Relaxed structures: amorphous Co61B34Fe5

A learned potential made each cell by melting and quenching, and DFT then relaxed it at 0 K.

A cell of the glass, with its volume free (B34Co60Fe5), relaxed in r2SCAN:
99
Lattice="9.5894 0 0 0 9.5894 0 0 0 9.5894" pbc="T T T"
Co 4.544 5.03 0.109
B 4.808 2.363 0.492
B 8.947 5.869 0.562
B 4.891 8.001 0.842
Co 8.947 9.517 0.775
Co 2.886 3.187 0.903
Co 5.441 0.423 0.973
Co 8.137 4.06 0.961
B 1.359 8.897 1.002
Fe 1.985 5.393 1.072
B 6.204 4.705 1.33
B 5.687 6.486 1.327
Co 1.389 1.294 1.47
Fe 7.014 8.232 1.453
Co 0.096 7.317 1.631
B 4.633 3.807 1.724
Co 8.769 2.041 1.938
B 2.082 7.547 1.858
B 7.248 0.742 1.967
Co 6.343 2.662 1.964
Co 3.806 6.515 2.024
Co 3.523 9.071 2.11
Co 7.503 6.048 2.267
Co 0.801 3.711 2.356
Co 4.081 1.858 2.492
B 9.405 5.449 2.456
B 2.245 2.484 2.94
Co 1.32 8.919 3.186
Co 8.548 9.299 3.168
Co 5.745 0.238 3.319
Co 3.19 4.207 3.27
Co 5.556 4.804 3.318
Co 1.608 6.118 3.28
B 2.568 0.83 3.441
Co 8.075 3.97 3.423
Co 5.498 7.484 3.375
B 7.459 7.674 3.407
B 2.928 7.719 3.465
B 5.386 2.671 3.813
Co 0.614 1.7 3.955
Co 7.465 1.723 3.991
Co 9.195 6.978 4.103
Co 0.61 4.322 4.63
Co 3.626 6.31 4.616
Co 3.793 9.108 4.739
Co 3.229 2.109 4.847
B 0.122 8.93 4.789
B 4.494 3.907 4.928
Co 7.102 6.097 4.856
Co 7.188 8.7 5.117
B 8.672 0.635 5.284
Co 6.527 3.635 5.261
B 1.654 5.827 5.328
B 8.437 4.632 5.398
B 5.547 7.452 5.407
Co 1.694 7.862 5.412
Co 5.592 1.432 5.498
B 1.395 2.729 5.76
Co 8.833 2.605 5.855
Co 2.779 4.261 5.905
Co 1.279 0.68 6.032
Co 5.15 5.57 6.174
B 4.007 7.52 6.243
B 3.889 0.88 6.332
Co 9.422 6.314 6.415
Co 9.163 8.7 6.743
Co 5.388 8.963 6.733
Co 7.406 0.801 6.95
B 6.744 2.654 7.148
Co 0.595 4.238 7.101
Co 7.449 4.762 7.143
Co 2.618 6.384 7.057
Co 7.055 7.165 7.056
Fe 4.718 3.466 7.165
Co 2.681 2.055 7.347
Co 3.072 8.973 7.347
B 1.262 7.866 7.534
B 0.643 2.071 7.563
B 5.693 5.224 8.038
Co 5.161 1.33 8.133
Co 8.483 2.855 8.183
Fe 4.803 7.054 8.246
Co 2.639 4.24 8.346
B 8.669 0.222 8.382
Co 1.106 0.047 8.645
B 8.757 4.887 8.676
Co 0.928 6.088 8.744
Co 8.81 7.618 8.837
Co 6.703 8.786 8.756
B 4.56 8.996 8.925
B 3.045 6.068 8.977
B 1.75 2.063 9.11
Co 6.262 3.524 9.05
B 9.541 1.626 9.371
Co 6.983 6.016 9.363
Fe 7.279 1.463 9.521
Co 3.315 0.902 9.562
Co 0.664 3.654 9.575
Co 2.823 7.91 9.569

A cell of the glass, with its volume free (B34Co62Fe5), relaxed in r2SCAN:
101
Lattice="9.6573 0 0 0 9.6573 0 0 0 9.6573" pbc="T T T"
Co 8.684 2.275 0.071
Fe 6.237 8.06 0.158
Co 1.377 9.25 0.261
Co 1.964 5.408 0.529
Co 8.586 9.388 0.498
B 0.784 1.515 0.571
Co 0.287 7.187 0.617
Co 2.799 1.436 0.681
B 2.761 7.588 0.669
Co 5.105 0.567 1.114
Co 7.814 6.284 1.347
Co 7.656 3.991 1.355
B 5.675 6.359 1.425
B 3.125 9.353 1.456
Co 0.386 3.49 1.738
B 0.038 5.537 1.727
B 6.894 9.311 1.672
B 9.137 1.461 1.835
Co 5.129 3.261 1.833
Co 2.693 3.382 1.888
Co 3.937 5.412 1.887
B 0.143 8.761 1.946
Co 7.143 1.671 1.976
Co 4.391 7.934 2.05
Co 1.901 8.004 2.347
Co 1.251 0.901 2.551
Co 6.722 7.553 2.794
Fe 3.71 1.396 2.943
Co 1.621 5.468 3.066
Co 8.442 9.58 3.105
B 7.151 3.332 3.161
Co 6.16 5.086 3.152
Co 9.301 7.183 3.19
Co 5.893 0.03 3.435
Co 8.623 4.905 3.412
B 3.19 7.039 3.402
Co 8.889 2.402 3.645
B 0.645 3.769 3.683
B 4.494 5.996 3.725
B 1.943 2.442 3.821
B 0.691 8.91 3.825
Co 5.627 2.308 3.953
Co 3.779 3.991 3.972
B 1.515 7.304 4.214
Co 2.907 9.19 4.213
B 7.253 8.515 4.42
Co 4.881 7.759 4.636
B 4.635 0.544 4.845
Co 0.8 0.88 4.986
Co 7.458 6.483 5.002
Co 2.909 6.065 5.089
Co 7.677 1.067 5.2
Co 7.235 3.709 5.178
Co 1.723 3.959 5.213
B 9.263 4.32 5.2
Co 3.163 1.906 5.361
Co 8.92 8.529 5.44
B 5.105 3.518 5.503
Co 5.296 5.484 5.522
Co 0.344 6.165 5.482
Co 6.141 9.07 6.021
Co 1.752 8.219 6.14
Co 9.422 2.666 6.196
Co 5.582 1.777 6.276
B 9.007 0.499 6.646
B 1.935 0.71 6.555
Fe 3.846 9.377 6.589
B 1.956 6.246 6.783
B 8.445 7.075 6.751
B 1.743 2.634 6.853
Co 3.564 3.944 6.868
Co 8.376 4.962 7.015
Co 3.954 7.023 6.993
Co 6.113 3.992 7.308
Co 6.353 6.643 7.343
Co 1.117 4.609 7.416
Co 7.68 1.819 7.609
B 0.221 6.444 7.649
B 4.788 5.334 7.882
B 5.288 8.295 7.863
Co 0.036 8.51 7.897
Co 7.461 8.999 7.877
Co 3.111 1.642 7.958
B 4.827 2.641 7.964
B 2.011 9.301 7.962
Co 0.601 1.24 8.076
B 9.345 3.234 8.08
B 2.973 5.426 8.186
Fe 5.506 0.625 8.296
Co 1.976 7.21 8.485
B 7.704 3.814 8.62
Co 8.159 6.894 8.816
Co 3.709 8.966 9.088
Co 1.52 3.197 9.253
Co 3.944 3.989 9.365
Co 9.291 4.856 9.429
Co 6.319 5.238 9.443
Co 4.265 6.575 9.446
B 4.412 1.991 9.531
Fe 6.268 2.684 9.513
B 7.029 0.747 9.618

A cell of the glass, with its volume free (B34Co60Fe5), relaxed in r2SCAN:
99
Lattice="9.6161 0 0 0 9.6161 0 0 0 9.6161" pbc="T T T"
B 3.867 6.401 0.075
B 7.371 4.624 0.306
Co 5.705 0.612 0.42
Co 2.58 4.941 0.5
Co 2.288 7.467 0.481
Co 2.108 2.523 0.611
B 4.03 3.42 0.554
Co 9.549 8.795 0.809
B 0.717 4.033 0.886
Co 4.878 7.801 0.897
B 3.657 9.519 0.87
B 0.935 0.996 1.247
B 1.041 6.094 1.181
Fe 8.031 1.159 1.297
B 4.113 1.804 1.351
Fe 5.864 3.059 1.514
Co 7.086 8.404 1.578
B 1.873 9.107 1.6
Co 8.745 6.442 1.675
Co 8.469 3.883 1.803
Co 6.529 5.538 2.084
Co 4.14 5.826 2.216
Co 2.736 0.997 2.522
Co 3.429 3.417 2.588
Co 3.389 8.228 2.646
Co 5.197 0.399 2.68
Fe 0.855 2.639 2.718
Co 1.269 4.922 2.721
Co 1.038 7.581 2.68
B 8.771 8.277 2.695
B 5.546 7.353 2.832
Co 0.219 0.407 3.002
B 8.335 2.251 3.034
B 6.628 1.769 3.063
B 5.131 4.299 3.153
B 8.111 5.287 3.313
B 2.534 6.496 3.254
Co 7.572 0.09 3.621
Co 6.901 3.583 3.807
B 8.992 3.863 3.774
Co 7.585 7.121 3.81
B 3.886 1.707 4.117
B 4.106 7.09 4.098
Co 0.23 6.081 4.441
B 2.753 3.066 4.524
Co 3.142 5.107 4.479
Co 5.602 5.766 4.509
Co 3.668 9.385 4.643
Fe 1.731 1.268 4.696
Co 5.746 8.349 4.654
Co 9.484 8.421 4.78
Co 8.721 2.176 4.948
Co 5.833 1.242 4.956
Co 4.737 3.385 4.956
Co 0.932 3.79 4.991
Co 2.192 7.42 5.002
Co 8.03 5.051 5.463
B 9.539 0.569 5.608
B 6.825 6.937 5.695
Co 7.6 9.411 5.941
B 4.414 4.997 6.149
Co 4.258 7.226 6.243
Co 6.857 3.198 6.306
B 2.686 5.791 6.296
B 0.635 7.37 6.269
B 4.864 9.361 6.309
Co 3.75 1.576 6.426
B 9.19 3.518 6.61
Co 2.704 3.745 6.588
Co 2.353 9.349 6.568
Co 0.896 1.96 6.731
Co 0.66 5.382 6.722
Co 8.411 7.006 6.903
Co 6.087 5.665 7.111
Co 8.232 1.593 7.21
Co 6.233 8.156 7.23
Co 0.104 9.101 7.291
Co 5.896 1.06 7.551
Co 5.004 3.452 7.564
Co 2.142 7.275 7.575
Co 8.156 4.717 7.919
Co 3.706 5.49 7.965
B 2.178 2.083 8.176
Co 4.152 8.965 8.3
Co 0.937 3.782 8.441
B 5.109 6.961 8.509
B 3.079 3.62 8.621
B 8.819 7.932 8.685
B 0.966 8.161 8.832
Co 7.729 9.545 8.832
Co 4.034 1.758 8.913
Co 0.247 6.253 8.987
Co 9.604 1.62 9.13
Co 7.115 2.631 9.09
Co 2.014 0.226 9.219
Fe 7.242 6.733 9.239
B 6.039 8.486 9.152
B 8.886 3.754 9.505
Co 5.411 4.96 9.588

A cell of the glass, with its volume free (B34Co62Fe5), relaxed in r2SCAN:
101
Lattice="9.6591 0 0 0 9.6591 0 0 0 9.6591" pbc="T T T"
Co 0.655 2.814 0
Co 8.832 7.785 0.121
B 9.417 4.665 0.24
B 2.835 6.271 0.25
Co 8.676 0.904 0.301
Co 6.438 6.888 0.494
B 7.212 8.968 0.649
Co 2.209 1.113 0.656
Co 0.923 6.226 0.738
Co 4.513 2.434 0.936
B 6.47 2.361 1.236
Co 2.637 4.115 1.186
Co 8.231 3.244 1.424
Co 6.094 4.581 1.459
B 3.84 0.522 1.608
Co 2.867 8.207 1.564
Co 5.353 8.817 1.56
Co 8.326 5.718 1.697
Co 4.354 6.205 1.675
Co 0.525 9.107 1.683
Co 7.321 0.81 2.099
B 9.624 7.163 2.134
B 2.246 6.022 2.18
Co 0.685 1.945 2.324
B 4.315 4.041 2.385
Co 0.548 4.321 2.406
B 6.505 6.402 2.428
Co 7.755 8.091 2.35
B 5.251 1.07 2.533
B 2.21 0.35 2.55
Co 3.339 2.259 2.981
Co 6.018 2.836 3.165
B 7.461 4.508 3.165
Co 2.684 4.597 3.646
Co 3.361 6.914 3.646
B 9.295 7.86 3.637
Co 3.965 9.478 3.611
Fe 8.327 2.407 3.728
Co 5.384 5.261 3.672
Co 5.649 7.718 3.758
Co 9.266 0.234 3.884
Co 0.811 6.256 3.973
B 1.265 3.22 4.106
Co 6.506 0.39 4.178
Co 7.685 6.379 4.17
Fe 1.701 8.487 4.154
B 4.36 3.625 4.324
B 7.767 8.516 4.345
Co 1.889 1.101 4.385
Co 9.087 4.354 4.672
Co 4.803 1.809 5.014
B 5.086 9.267 5.303
B 6.756 2.014 5.355
Fe 6.608 4.136 5.365
B 5.791 6.315 5.354
B 2.352 6.537 5.37
Co 0.491 2.279 5.721
Co 3.98 5.18 5.663
Co 9.168 7.89 5.664
B 8.296 2.814 5.804
B 9.613 5.925 5.794
Co 4.116 7.594 5.795
Co 2.873 2.832 5.857
B 0.562 0.166 5.975
Co 3.368 0.2 6.031
Co 8.184 0.664 5.978
Co 1.564 4.802 5.973
Co 6.64 8.126 5.994
Fe 7.707 5.975 6.489
Co 1.686 8.197 6.535
Co 5.736 0.678 6.985
Co 4.975 3.485 7.107
B 3.945 1.669 7.163
Co 9.169 4.14 7.198
B 3.132 4.353 7.33
Co 7.196 2.517 7.362
B 1.363 3.12 7.387
Co 5.51 6.186 7.418
B 5.038 8.449 7.437
B 6.772 4.493 7.57
Co 2.92 6.387 7.608
B 3.318 8.469 7.607
Co 1.82 0.898 7.676
Co 0.317 6.542 7.723
B 8.234 7.441 7.73
Co 9.346 9.103 7.806
Co 9.308 1.824 7.882
B 7.651 0.6 7.993
Co 6.763 8.471 8.412
B 4.997 2.104 8.545
Co 3.042 2.764 8.615
Co 1.612 4.745 8.649
Co 7.879 5.572 8.882
Co 4.018 0.266 9
B 8.35 3.462 8.974
Fe 1.779 8.176 9.054
Co 6.331 3.478 9.227
Co 4.304 4.912 9.187
Co 4.363 7.544 9.233
B 0.708 0.305 9.318
Co 6.302 0.942 9.47
